Relaxed point defects in Al8Te12S3 (C2/c)

Each is one defect in a periodic cell, named by the atoms that it adds and removes. Nearby atoms may have rearranged, and its site needn't be the most stable one. Unless it was free, the lattice is the bulk crystal's, which may come from another functional.

S in place of one Al atom (Al31S13Te48, charge +3), relaxed in r2SCAN+rVV10:
92
Lattice="-13.8567 0 -0.0416 0 13.8694 0 -6.7537 6.9347 -13.7279" pbc="T T T"
Te -13.662 12.354 -13.658
S -17.253 13.843 -13.747
S -10.33 6.922 -13.645
Te -6.733 19.236 -13.607
Te -13.638 8.947 -13.523
Te -6.694 15.872 -13.475
Al -18.393 8.271 -12.558
Al -18.616 12.451 -12.498
Al -15.697 19.515 -12.459
Al -8.788 12.62 -12.41
Al -11.504 15.119 -12.414
Al -11.771 19.421 -12.44
Te -16.99 10.429 -12.215
Te -17.269 17.404 -12.203
Te -10.301 10.461 -12.139
Te -10.14 17.374 -11.89
Al -8.214 8.895 -11.694
Al -15.086 15.966 -11.608
S -6.774 10.18 -10.39
S -13.813 17.304 -10.368
Te -8.871 6.807 -10.292
Te -5.083 6.867 -10.325
Te -15.181 7.103 -10.306
Te -12.209 7.127 -10.346
Te -11.93 13.691 -10.312
Te -15.745 13.781 -10.305
Te -8.222 14.007 -10.255
Te -5.156 13.996 -10.321
S -5.667 8.994 -9.151
Al -12.565 15.92 -9.151
Te -10.317 17.34 -8.899
Te -10.424 10.487 -8.76
Te -17.43 17.425 -8.792
Al -15.726 5.447 -8.278
Te -16.825 10.703 -8.298
Al -11.761 5.61 -8.211
Al -8.816 12.474 -8.168
Al -16.064 15.29 -8.162
Al -9.217 8.267 -8.135
Al -4.757 12.633 -8.073
Te -13.711 8.906 -7.135
Te -6.857 5.286 -6.972
S -17.096 6.884 -7.036
Te -13.708 12.385 -7.003
Te -6.897 15.917 -7.034
S -10.167 13.883 -6.904
S -10.446 6.877 -6.803
Te -6.923 8.339 -6.796
Te -13.76 15.431 -6.809
Te -13.741 4.87 -6.701
Te -6.794 11.839 -6.686
S -3.533 14.034 -6.741
Al -15.735 8.167 -5.713
Al -4.533 5.57 -5.621
Al -11.47 12.523 -5.577
Al -11.778 8.323 -5.528
Te -3.341 10.401 -5.488
Al -8.864 15.14 -5.487
Al -4.878 15.445 -5.464
Te -10.152 10.314 -4.975
Te -3.174 3.46 -4.915
Te -10.315 3.421 -4.834
Al -15.01 11.812 -4.753
Al -8.074 4.849 -4.621
Te -12.386 6.761 -3.472
Te -8.709 7.093 -3.487
Te -4.883 7.089 -3.492
Te -5.268 13.717 -3.461
Te -11.952 13.958 -3.454
S -6.78 3.511 -3.408
Te -15.444 6.818 -3.442
S -13.914 10.417 -3.413
Te -8.302 13.651 -3.401
Te -1.956 13.953 -3.424
Al -5.534 4.897 -2.185
Al -12.565 11.753 -2.238
Te -10.472 3.404 -1.881
Te -10.336 10.381 -1.679
Te -3.351 3.466 -1.596
Te -3.645 10.369 -1.468
Al -9.114 5.671 -1.367
Al -11.833 8.226 -1.358
Al -8.833 1.346 -1.349
Al -4.874 1.316 -1.29
Al -1.945 8.406 -1.282
Al -2.232 12.544 -1.26
Te -6.971 11.86 -0.259
Te -13.894 1.472 -0.208
Te -13.904 4.913 -0.219
Te -6.957 8.469 -0.129
S -10.275 13.875 -0.101
S -3.337 6.988 -0.043

S in place of one Al atom (Al31S13Te48, charge -1), loosely relaxed in r2SCAN+rVV10:
92
Lattice="-13.8567 0 -0.0416 0 13.8694 0 -6.7537 6.9347 -13.7279" pbc="T T T"
Te -13.667 12.326 -13.658
S -17.245 13.809 -13.707
S -10.371 20.7 -13.669
Te -6.795 19.308 -13.632
Te -13.701 8.853 -13.542
Te -6.718 15.831 -13.521
Al -15.692 19.519 -12.616
Al -8.759 12.561 -12.473
Al -11.362 15.234 -12.474
Al -18.563 12.453 -12.371
Al -11.676 19.259 -12.407
S -18.537 8.976 -12.218
Te -17.182 17.337 -12.212
Te -10.316 10.428 -12.124
Te -10.017 17.363 -11.769
Al -8.04 9.027 -11.587
Te -16.775 10.681 -11.59
Al -14.969 15.977 -11.583
Te -18.635 7.19 -10.56
Te -12.181 7.042 -10.368
Te -15.188 7.061 -10.383
Te -8.756 6.849 -10.289
Te -15.603 13.813 -10.293
Te -11.753 13.77 -10.336
Te -8.381 14.008 -10.277
Te -5.343 14.072 -10.309
S -13.696 17.307 -10.324
S -7.044 10.431 -10.117
Al -12.451 15.95 -9.071
Al -5.608 9.152 -8.989
Te -17.391 17.449 -8.881
Te -10.545 10.446 -8.788
Te -17.19 10.501 -8.45
Te -10.239 17.349 -8.451
Al -15.722 5.487 -8.301
Al -8.796 12.3 -8.273
Al -11.729 5.661 -8.154
Al -9.134 8.327 -8.182
Al -16.057 15.296 -8.194
Al -4.836 12.685 -8.123
Te -13.793 8.937 -7.111
Te -6.844 15.91 -7.1
Te -6.833 5.398 -6.981
S -17.117 6.887 -7.039
Te -13.772 12.336 -6.991
S -10.152 13.767 -6.984
S -10.436 6.993 -6.813
Te -6.872 8.443 -6.751
S -3.51 13.988 -6.79
Te -13.775 15.393 -6.804
Te -13.759 4.929 -6.705
Te -6.825 11.9 -6.639
Al -15.823 8.206 -5.659
Al -4.545 5.558 -5.608
Al -11.483 12.489 -5.611
Al -8.86 15.108 -5.641
Al -11.802 8.393 -5.536
Al -4.863 15.401 -5.5
Te -10.352 3.411 -5.296
Te -3.448 10.374 -5.286
Te -3.186 3.432 -4.963
Te -10.161 10.325 -4.973
Al -8.142 4.811 -4.686
Al -15.079 11.755 -4.71
S -6.831 3.476 -3.48
Te -15.351 6.779 -3.465
Te -12.319 6.752 -3.502
Te -4.919 7.008 -3.462
S -13.8 10.433 -3.452
Te -8.375 13.718 -3.461
Te -5.361 13.725 -3.49
Te -11.874 13.955 -3.498
Te -8.801 6.995 -3.433
Te -1.913 13.935 -3.434
Al -5.597 4.816 -2.196
Al -12.529 11.791 -2.197
Te -3.621 10.31 -1.878
Te -10.524 3.359 -1.849
Te -10.34 10.328 -1.616
Te -3.412 3.406 -1.528
Al -4.925 1.233 -1.265
Al -9.001 1.299 -1.29
Al -9.183 5.511 -1.311
Al -11.83 8.168 -1.324
Al -1.959 8.397 -1.345
Al -2.284 12.474 -1.298
Te -6.879 11.734 -0.251
S -10.259 13.667 -0.251
Te -0.224 1.401 -0.18
Te -13.817 4.816 -0.164
S -3.311 6.959 -0.089
Te -6.891 8.465 -0.119

S in place of one Al atom (Al31S13Te48, charge -3), loosely relaxed in r2SCAN+rVV10:
92
Lattice="-13.8567 0 -0.0416 0 13.8694 0 -6.7537 6.9347 -13.7279" pbc="T T T"
S -17.04 7.101 -13.757
S -9.988 13.829 -13.687
S -17.252 13.875 -13.678
Te -6.787 19.271 -13.675
S -10.348 20.728 -13.676
Te -13.662 12.366 -13.633
Te -13.661 8.963 -13.528
Te -6.73 15.931 -13.539
Al -11.32 15.217 -12.501
Al -15.752 19.581 -12.492
Al -18.614 12.483 -12.374
Al -11.691 19.308 -12.413
Al -18.428 8.313 -12.22
Te -10.31 10.34 -12.202
Te -17.158 17.359 -12.233
Al -8.529 12.29 -12.118
Te -16.976 10.522 -11.773
Te -10.063 17.398 -11.76
Al -14.951 16.008 -11.54
Al -7.808 8.979 -11.325
Te -18.753 6.209 -10.533
S -7.264 11.01 -10.458
Te -15.172 7.044 -10.293
Te -12.145 7.074 -10.329
Te -15.517 13.797 -10.324
Te -11.72 13.823 -10.296
Te -5.343 14.085 -10.287
S -13.7 17.361 -10.285
Te -8.898 6.852 -10.215
S -5.746 8.493 -10.176
Te -8.515 14.171 -10.221
Al -12.457 15.996 -9.038
Te -10.555 10.412 -8.693
Te -17.373 17.331 -8.721
Te -17.035 10.5 -8.611
Al -8.515 12.024 -8.639
Te -10.256 17.385 -8.393
Al -15.777 5.447 -8.26
Al -4.774 12.515 -8.204
Al -16.032 15.179 -8.18
Al -11.766 5.68 -8.091
Al -9.103 8.321 -8.032
Te -13.764 8.949 -7.114
Te -6.868 15.867 -7.06
S -17.129 6.887 -7.031
Te -13.724 12.369 -6.985
S -10.092 13.723 -6.985
Te -6.871 5.573 -6.917
S -3.525 13.905 -6.795
Te -13.765 15.394 -6.773
Te -13.794 4.926 -6.659
S -10.469 6.982 -6.734
Te -6.884 8.564 -6.709
Te -6.812 11.81 -6.696
Al -15.827 8.226 -5.703
Al -8.899 15.089 -5.665
Al -4.574 5.584 -5.614
Al -11.448 12.564 -5.627
Al -11.824 8.411 -5.494
Te -3.388 10.428 -5.501
Al -4.865 15.337 -5.548
Te -10.347 3.441 -5.274
Te -3.264 3.424 -4.895
Te -10.183 10.358 -4.93
Al -15.104 11.785 -4.757
Al -8.132 4.866 -4.681
Te -15.433 6.834 -3.452
Te -12.378 6.806 -3.469
S -13.829 10.446 -3.512
Te -5.404 13.735 -3.47
Te -11.856 13.993 -3.46
S -6.883 3.527 -3.405
Te -4.879 7.039 -3.437
Te -8.744 7.059 -3.409
Te -8.438 13.769 -3.396
Te -1.888 13.96 -3.418
Al -12.586 11.798 -2.262
Al -5.592 4.855 -2.174
Te -10.544 3.464 -1.9
Te -3.645 10.313 -1.891
Te -10.346 10.397 -1.73
Te -3.403 3.429 -1.53
Al -4.909 1.258 -1.277
Al -8.937 1.512 -1.325
Al -9.187 5.609 -1.305
Al -11.83 8.22 -1.316
Al -2.305 12.455 -1.323
Al -2.055 8.362 -1.247
Te -13.822 5.028 -0.284
Te -6.957 11.883 -0.224
Te -13.847 1.554 -0.08
Te -6.876 8.487 -0.091

S in place of one Al atom (Al31S13Te48, charge +2, atomic moments summing to 0.6 μB), loosely relaxed in r2SCAN+rVV10:
92
Lattice="-13.8567 0 -0.0416 0 13.8694 0 -6.7537 6.9347 -13.7279" pbc="T T T"
S -17.277 13.833 -13.727
S -10.33 6.925 -13.641
Te -13.665 12.352 -13.645
Te -6.736 19.239 -13.619
Te -13.633 8.939 -13.53
Te -6.698 15.884 -13.471
Al -18.394 8.252 -12.605
Al -18.644 12.41 -12.487
Al -15.714 19.517 -12.477
Al -8.788 12.601 -12.407
Al -11.504 15.129 -12.403
Al -11.776 19.442 -12.422
Te -16.981 10.409 -12.273
Te -17.271 17.398 -12.216
Te -10.305 10.455 -12.145
Te -10.155 17.392 -11.871
Al -8.184 8.935 -11.707
Al -15.104 15.96 -11.598
S -6.612 10.231 -10.644
Te -18.818 6.855 -10.416
S -13.829 17.304 -10.366
Te -8.796 6.849 -10.286
Te -15.232 7.103 -10.316
Te -12.231 7.146 -10.345
Te -11.907 13.703 -10.299
Te -15.756 13.771 -10.306
Te -5.169 13.952 -10.304
Te -8.219 13.983 -10.247
S -5.693 8.978 -9.31
Al -12.571 15.932 -9.148
Te -10.316 17.346 -8.875
Te -17.441 17.419 -8.769
Te -10.385 10.459 -8.742
Al -15.737 5.443 -8.273
Te -16.843 10.684 -8.258
Al -11.758 5.637 -8.224
Al -16.081 15.277 -8.16
Al -9.108 8.272 -8.091
Al -8.812 12.456 -8.147
Al -4.775 12.594 -8.043
Te -13.712 8.919 -7.128
S -17.094 6.887 -7.029
Te -13.706 12.376 -6.995
Te -6.922 15.913 -7.047
Te -6.866 5.431 -6.911
S -10.168 13.879 -6.906
S -10.439 6.882 -6.817
Te -13.767 15.426 -6.814
Te -13.733 4.874 -6.714
Te -6.808 11.781 -6.662
S -3.551 14.03 -6.734
Te -6.944 8.375 -6.594
Al -15.732 8.166 -5.711
Al -4.538 5.599 -5.599
Al -11.476 12.533 -5.573
Al -11.766 8.311 -5.54
Te -3.338 10.392 -5.459
Al -8.857 15.141 -5.501
Al -4.913 15.45 -5.487
Te -10.184 10.324 -4.95
Te -10.316 3.425 -4.867
Te -3.206 3.462 -4.905
Al -15.019 11.811 -4.749
Al -8.078 4.853 -4.606
Te -12.381 6.765 -3.474
Te -5.264 13.716 -3.468
Te -11.965 13.963 -3.452
S -6.791 3.509 -3.391
Te -15.442 6.827 -3.434
Te -8.723 7.084 -3.444
Te -4.865 7.09 -3.443
S -13.935 10.418 -3.4
Te -8.291 13.642 -3.42
Te -1.975 13.954 -3.43
Al -5.545 4.891 -2.172
Al -12.57 11.754 -2.244
Te -10.46 3.389 -1.882
Te -10.343 10.373 -1.696
Te -3.359 3.466 -1.596
Te -3.635 10.373 -1.487
Al -8.814 1.34 -1.376
Al -11.837 8.218 -1.351
Al -4.871 1.309 -1.292
Al -9.132 5.665 -1.341
Al -1.945 8.407 -1.275
Al -2.235 12.55 -1.263
Te -13.915 4.933 -0.255
Te -13.902 1.451 -0.25
Te -6.966 11.848 -0.246
S -10.263 13.866 -0.152
Te -6.965 8.463 -0.112
S -3.333 6.993 -0.023

S in place of one Al atom (Al31S13Te48, charge -2, atomic moments summing to 0.6 μB), loosely relaxed in r2SCAN+rVV10:
92
Lattice="-13.8567 0 -0.0416 0 13.8694 0 -6.7537 6.9347 -13.7279" pbc="T T T"
S -17.241 13.891 -13.707
S -9.959 13.868 -13.7
S -10.371 20.757 -13.679
S -17.114 7.075 -13.611
Te -13.654 12.385 -13.634
Te -6.781 19.327 -13.634
Te -13.678 8.948 -13.512
Te -6.707 15.93 -13.531
Al -11.293 15.236 -12.472
Al -18.619 12.543 -12.394
Al -11.689 19.298 -12.412
Al -15.795 19.503 -12.379
Al -18.423 8.497 -12.314
Te -10.384 10.459 -12.291
Te -17.108 17.241 -12.253
Al -8.561 12.39 -12.224
Te -16.972 10.605 -11.773
Te -10.028 17.411 -11.738
Al -8.203 9.061 -11.584
Al -14.897 15.962 -11.526
S -7.149 10.816 -10.637
Te -18.869 5.724 -10.501
Te -15.14 7.028 -10.256
Te -12.081 7.085 -10.322
S -5.562 8.037 -10.321
Te -15.439 13.756 -10.294
Te -11.675 13.818 -10.278
Te -5.384 14.066 -10.271
S -13.657 17.324 -10.268
Te -8.964 6.927 -10.243
Te -8.536 14.084 -10.17
Al -12.411 15.984 -8.992
Al -8.284 11.744 -8.911
Te -17.072 10.488 -8.611
Te -10.508 10.481 -8.556
Te -17.363 17.332 -8.578
Te -10.221 17.403 -8.355
Al -15.725 5.444 -8.228
Al -4.764 12.531 -8.185
Al -15.993 15.15 -8.18
Al -11.74 5.686 -8.069
Al -9.097 8.358 -8.006
Te -13.747 8.965 -7.114
S -17.115 6.875 -7.034
Te -13.724 12.373 -6.952
Te -6.886 15.823 -7.036
Te -6.871 5.569 -6.933
S -10.185 13.845 -6.906
Te -6.821 8.601 -6.814
Te -6.859 11.825 -6.758
S -3.513 13.91 -6.785
S -10.442 6.998 -6.718
Te -13.755 15.391 -6.745
Te -13.756 4.932 -6.625
Al -15.822 8.242 -5.715
Al -4.588 5.599 -5.616
Al -11.467 12.654 -5.563
Al -8.936 15.123 -5.601
Al -11.817 8.416 -5.487
Te -3.408 10.424 -5.501
Al -4.878 15.323 -5.534
Te -10.351 3.493 -5.243
Te -3.273 3.428 -4.867
Te -10.195 10.403 -4.915
Al -8.132 4.898 -4.693
Al -15.12 11.781 -4.744
Te -12.38 6.802 -3.478
Te -15.433 6.86 -3.459
Te -4.88 7.074 -3.459
S -13.859 10.464 -3.459
Te -5.43 13.72 -3.465
S -6.885 3.551 -3.428
Te -8.716 7.08 -3.403
Te -11.905 14.027 -3.374
Te -1.898 13.964 -3.413
Te -8.481 13.766 -3.346
Al -5.63 4.903 -2.198
Al -12.597 11.811 -2.221
Te -10.546 3.463 -1.876
Te -3.653 10.349 -1.873
Te -10.338 10.394 -1.81
Te -3.433 3.443 -1.682
Al -4.945 1.272 -1.298
Al -9.176 5.613 -1.31
Al -11.823 8.23 -1.343
Al -2.025 8.417 -1.269
Al -2.307 12.487 -1.299
Al -8.993 1.474 -1.248
Te -13.809 5.071 -0.333
Te -6.991 11.895 -0.177
Te -13.875 1.659 -0.128
Te -6.834 8.495 -0.089

S in place of one Te atom (Al32S13Te47, charge +2), loosely relaxed in r2SCAN+rVV10:
92
Lattice="-13.8567 0 -0.0416 0 13.8694 0 -6.7537 6.9347 -13.7279" pbc="T T T"
Te -13.7 11.85 -13.682
S -17.217 13.74 -13.717
S -10.328 6.946 -13.633
Te -13.729 8.897 -13.634
S -13.653 15.34 -13.587
Te -6.699 19.318 -13.589
Te -6.678 15.797 -13.487
Al -11.725 15.044 -12.561
Al -18.398 8.348 -12.398
Al -18.632 12.462 -12.375
Al -8.834 12.57 -12.437
Al -11.771 19.447 -12.357
Al -15.796 19.605 -12.429
Te -10.23 17.297 -12.319
Te -17.071 17.316 -12.229
Te -10.318 10.408 -12.108
Te -17.021 10.49 -11.671
Al -14.769 15.94 -11.719
Al -8.109 9.025 -11.514
Te -15.518 13.815 -10.363
S -13.564 17.35 -10.435
Te -18.772 6.83 -10.33
Te -8.749 6.808 -10.283
Te -15.245 7.113 -10.253
Te -12.175 7.11 -10.271
S -6.837 10.381 -10.284
Te -11.736 13.786 -10.289
Te -8.421 14.041 -10.278
Te -5.324 14.077 -10.328
Al -5.604 9.014 -9.037
Al -12.444 16.003 -9.05
Te -17.346 17.392 -8.881
Te -10.473 10.437 -8.769
Te -17.199 10.452 -8.603
Te -10.257 17.387 -8.378
Al -16.016 15.239 -8.251
Al -15.762 5.466 -8.228
Al -8.831 12.384 -8.22
Al -4.844 12.667 -8.169
Al -11.752 5.668 -8.081
Al -9.133 8.282 -8.14
Te -13.761 8.941 -7.106
Te -6.849 15.885 -7.133
Te -6.818 5.407 -6.994
S -17.123 6.893 -6.996
Te -13.754 12.36 -7.004
S -10.189 13.811 -6.955
S -10.418 6.976 -6.752
Te -6.856 8.462 -6.752
S -3.483 13.94 -6.837
Te -13.777 15.424 -6.802
Te -13.782 4.916 -6.653
Te -6.82 11.861 -6.673
Al -15.796 8.222 -5.675
Al -4.554 5.566 -5.596
Al -11.504 12.501 -5.592
Al -8.831 15.101 -5.642
Al -4.842 15.372 -5.575
Al -11.798 8.385 -5.51
Te -3.42 10.382 -5.371
Te -10.335 3.44 -5.224
Te -3.19 3.423 -5.004
Te -10.175 10.341 -4.966
Al -15.076 11.756 -4.763
Al -8.065 4.858 -4.701
S -6.813 3.424 -3.543
Te -15.468 6.79 -3.456
Te -12.355 6.776 -3.485
Te -8.373 13.672 -3.484
Te -5.288 13.703 -3.519
Te -11.962 13.937 -3.463
Te -1.931 13.956 -3.452
Te -8.615 7.038 -3.388
Te -4.9 7.013 -3.409
S -13.945 10.419 -3.381
Al -5.57 4.751 -2.253
Al -12.558 11.727 -2.202
Te -10.578 3.411 -2.141
Te -3.352 3.422 -1.607
Te -10.299 10.352 -1.639
Al -9.026 1.406 -1.505
Te -3.588 10.392 -1.458
Al -4.831 1.274 -1.353
Al -9.151 5.518 -1.367
Al -11.772 8.159 -1.329
Al -1.92 8.303 -1.279
Al -2.155 12.646 -1.236
Te -13.876 4.91 -0.21
Te -6.994 12.325 -0.248
S -10.334 0.138 -0.065
Te -13.867 1.63 -0.114
S -3.397 6.937 -0.083

S in place of one Te atom (Al32S13Te47, charge -2), loosely relaxed in r2SCAN+rVV10:
92
Lattice="-13.8567 0 -0.0416 0 13.8694 0 -6.7537 6.9347 -13.7279" pbc="T T T"
Te -13.688 12.357 -13.682
S -17.302 13.811 -13.71
S -10.34 6.9 -13.639
Te -13.675 8.927 -13.588
Te -6.773 19.25 -13.61
Te -6.751 15.884 -13.49
Al -18.311 8.339 -12.557
Al -8.774 12.604 -12.465
Al -11.358 15.312 -12.456
Al -15.711 19.548 -12.477
Al -18.634 12.358 -12.43
Al -11.654 19.322 -12.358
Te -10.273 10.433 -12.173
Te -16.906 10.471 -12.185
Te -17.196 17.375 -12.14
Te -10.045 17.419 -11.665
Al -8.05 9.029 -11.587
Al -14.983 15.959 -11.529
Te -18.664 6.906 -10.389
S -6.763 10.402 -10.405
Te -8.664 6.858 -10.288
Te -15.292 7.119 -10.295
Te -12.237 7.084 -10.331
Te -15.709 13.764 -10.326
Te -11.809 13.796 -10.346
Te -8.277 13.999 -10.272
Te -5.245 13.979 -10.314
S -13.742 17.301 -10.259
Al -5.433 9.146 -9.118
Al -12.455 15.948 -9.031
Te -10.443 10.466 -8.812
Te -17.363 17.421 -8.78
Te -17.167 10.46 -8.611
Te -10.264 17.368 -8.378
Al -15.761 5.535 -8.191
Al -9.084 8.332 -8.176
Al -8.822 12.407 -8.209
Al -16.035 15.229 -8.181
Al -11.73 5.684 -8.147
Al -4.738 12.502 -8.126
Te -13.762 8.991 -7.094
Te -6.882 15.828 -7.09
Te -6.817 5.489 -6.966
S -17.104 6.966 -6.94
Te -13.81 12.194 -6.939
S -10.205 13.787 -6.934
S -10.406 7.021 -6.817
Te -6.8 8.569 -6.823
S -3.514 13.933 -6.792
Te -13.788 15.309 -6.791
Te -13.749 5.021 -6.664
Te -6.81 11.816 -6.67
Al -4.56 5.623 -5.572
Al -15.855 8.414 -5.608
Al -11.532 12.469 -5.576
Al -8.889 15.122 -5.599
Al -4.866 15.356 -5.55
Al -11.769 8.41 -5.53
Te -10.367 3.445 -5.296
S -3.074 10.251 -5.082
Te -3.229 3.437 -4.971
Te -10.139 10.348 -4.952
Al -8.146 4.867 -4.713
Al -15.197 11.53 -4.66
S -6.85 3.516 -3.496
Te -12.339 6.805 -3.487
Te -15.37 6.859 -3.462
Te -5.268 13.687 -3.494
Te -11.983 13.952 -3.478
Te -8.811 7.02 -3.414
Te -4.92 7.078 -3.435
S -13.787 10.369 -3.373
Te -8.337 13.715 -3.441
Te -1.983 13.811 -3.43
Al -5.62 4.871 -2.225
Al -12.544 11.773 -2.19
Te -10.541 3.381 -2.133
Te -3.752 10.328 -1.708
Te -3.413 3.44 -1.618
Te -10.327 10.37 -1.583
Al -8.933 1.459 -1.42
Al -4.89 1.255 -1.294
Al -9.256 5.506 -1.299
Al -11.855 8.219 -1.304
Al -2.015 8.469 -1.345
Al -2.333 12.418 -1.232
Te -13.884 4.948 -0.282
Te -13.867 1.502 -0.18
Te -6.925 11.862 -0.181
S -3.328 7.005 -0.06
Te -6.928 8.478 -0.08
S -10.261 13.893 -0.146

S in place of one Te atom (Al32S13Te47, charge +1, atomic moments summing to 0.6 μB), relaxed in r2SCAN+rVV10:
92
Lattice="-13.8567 0 -0.0416 0 13.8694 0 -6.7537 6.9347 -13.7279" pbc="T T T"
Te -13.688 11.854 -13.677
S -17.221 13.763 -13.71
S -10.323 6.914 -13.641
Te -13.719 8.89 -13.627
S -13.625 15.356 -13.572
Te -6.727 19.292 -13.601
Te -6.702 15.823 -13.504
Al -8.842 12.594 -12.458
Al -11.668 15.15 -12.548
Al -18.396 8.339 -12.42
Al -18.63 12.459 -12.387
Al -15.785 19.595 -12.423
Al -11.731 19.385 -12.35
Te -17.078 17.315 -12.227
Te -10.311 10.413 -12.12
Te -10.172 17.318 -12.111
Te -17.026 10.48 -11.739
Al -14.776 15.927 -11.724
Al -8.1 9.03 -11.522
Te -15.517 13.801 -10.364
S -13.628 17.345 -10.411
Te -18.783 6.832 -10.337
Te -8.759 6.824 -10.282
Te -15.235 7.117 -10.257
Te -12.166 7.112 -10.29
S -6.838 10.381 -10.281
Te -11.747 13.785 -10.309
Te -8.439 14.031 -10.275
Te -5.325 14.064 -10.328
Al -12.446 16.001 -9.08
Al -5.582 9.023 -9.042
Te -17.351 17.396 -8.88
Te -10.478 10.439 -8.772
Te -17.205 10.443 -8.561
Te -10.243 17.382 -8.455
Al -16.014 15.24 -8.259
Al -15.759 5.473 -8.235
Al -8.835 12.383 -8.216
Al -4.829 12.649 -8.171
Al -11.738 5.661 -8.111
Al -9.13 8.292 -8.136
Te -13.784 8.941 -7.083
Te -6.854 15.879 -7.135
Te -6.822 5.406 -6.989
S -17.117 6.895 -6.985
Te -13.768 12.355 -6.988
S -10.195 13.806 -6.952
S -10.425 6.977 -6.764
Te -6.852 8.465 -6.757
S -3.482 13.944 -6.84
Te -13.77 15.426 -6.817
Te -13.768 4.917 -6.671
Te -6.818 11.871 -6.672
Al -4.555 5.56 -5.599
Al -15.812 8.223 -5.634
Al -11.509 12.498 -5.586
Al -8.847 15.116 -5.642
Al -4.841 15.375 -5.581
Al -11.802 8.383 -5.509
Te -10.332 3.444 -5.26
Te -3.435 10.385 -5.267
Te -3.187 3.422 -5.005
Te -10.17 10.337 -4.972
Al -8.084 4.845 -4.697
Al -15.073 11.76 -4.727
S -6.813 3.421 -3.544
Te -12.349 6.776 -3.478
Te -8.374 13.689 -3.48
Te -5.277 13.718 -3.522
Te -11.96 13.948 -3.461
Te -15.456 6.778 -3.434
Te -8.622 7.027 -3.38
Te -4.896 6.996 -3.41
S -13.877 10.42 -3.406
Te -1.914 13.963 -3.431
Al -5.574 4.743 -2.249
Al -12.541 11.739 -2.194
Te -10.578 3.42 -2.081
Te -3.631 10.375 -1.699
Te -3.352 3.418 -1.603
Te -10.289 10.353 -1.632
Al -9.03 1.413 -1.488
Al -4.821 1.259 -1.339
Al -9.152 5.517 -1.339
Al -11.784 8.172 -1.324
Al -1.972 8.371 -1.297
Al -2.213 12.554 -1.257
Te -13.881 4.926 -0.213
Te -6.978 12.323 -0.238
S -10.33 0.111 -0.069
Te -13.877 1.593 -0.117
S -3.403 6.971 -0.082

S in place of one Te atom (Al32S13Te47, charge -1, atomic moments summing to 0.6 μB), relaxed in r2SCAN+rVV10:
92
Lattice="-13.8567 0 -0.0416 0 13.8694 0 -6.7537 6.9347 -13.7279" pbc="T T T"
Te -13.681 12.355 -13.669
S -17.285 13.813 -13.712
S -10.336 6.9 -13.639
Te -13.664 8.929 -13.57
Te -6.757 19.248 -13.612
Te -6.729 15.881 -13.487
Al -18.343 8.292 -12.541
Al -8.78 12.597 -12.454
Al -15.712 19.535 -12.477
Al -18.658 12.391 -12.446
Al -11.392 15.262 -12.428
Al -11.682 19.35 -12.363
Te -10.276 10.431 -12.163
Te -17.202 17.373 -12.152
Te -16.967 10.453 -12.075
Te -10.074 17.409 -11.69
Al -8.062 9.027 -11.582
Al -14.993 15.969 -11.547
Te -18.676 6.867 -10.378
S -6.765 10.392 -10.399
Te -8.676 6.851 -10.29
Te -15.285 7.104 -10.295
Te -12.236 7.102 -10.329
Te -15.694 13.775 -10.329
Te -11.814 13.77 -10.322
Te -8.289 13.999 -10.265
Te -5.254 13.997 -10.327
S -13.741 17.304 -10.281
Al -5.478 9.095 -9.116
Al -12.484 15.941 -9.039
Te -10.435 10.465 -8.794
Te -17.362 17.418 -8.773
Te -17.158 10.448 -8.691
Te -10.269 17.361 -8.474
Al -15.759 5.53 -8.185
Al -11.734 5.683 -8.157
Al -9.084 8.322 -8.173
Al -8.811 12.405 -8.194
Al -4.75 12.533 -8.153
Al -16.031 15.232 -8.178
Te -13.771 8.99 -7.092
Te -6.873 15.839 -7.091
Te -6.813 5.467 -6.967
S -17.105 6.97 -6.94
Te -13.806 12.215 -6.939
S -10.19 13.791 -6.928
S -10.409 7.011 -6.821
Te -6.795 8.54 -6.815
S -3.505 13.918 -6.799
Te -13.786 15.324 -6.784
Te -13.742 5.01 -6.665
Te -6.783 11.815 -6.673
Al -4.556 5.618 -5.572
Al -15.864 8.417 -5.606
Al -11.53 12.485 -5.573
Al -8.881 15.135 -5.592
Al -4.859 15.349 -5.552
Al -11.773 8.403 -5.536
Te -10.351 3.446 -5.28
S -3.116 10.287 -5.162
Te -3.226 3.433 -4.968
Te -10.15 10.352 -4.954
Al -8.139 4.856 -4.713
Al -15.212 11.554 -4.684
S -6.855 3.515 -3.473
Te -12.348 6.804 -3.491
Te -15.386 6.86 -3.464
Te -5.266 13.69 -3.489
Te -11.977 13.962 -3.472
Te -8.785 7.04 -3.445
Te -4.914 7.077 -3.433
S -13.827 10.374 -3.383
Te -8.334 13.714 -3.44
Te -1.976 13.832 -3.442
Al -5.61 4.867 -2.215
Al -12.556 11.77 -2.212
Te -10.53 3.401 -1.96
Te -3.691 10.34 -1.702
Te -3.405 3.442 -1.617
Te -10.335 10.378 -1.608
Al -8.902 1.442 -1.407
Al -4.884 1.264 -1.292
Al -9.203 5.572 -1.334
Al -11.839 8.216 -1.315
Al -1.984 8.448 -1.329
Al -2.298 12.457 -1.239
Te -13.896 4.947 -0.287
Te -13.87 1.499 -0.174
Te -6.929 11.859 -0.194
Te -6.921 8.48 -0.09
S -10.256 13.896 -0.135
S -3.327 7.006 -0.048
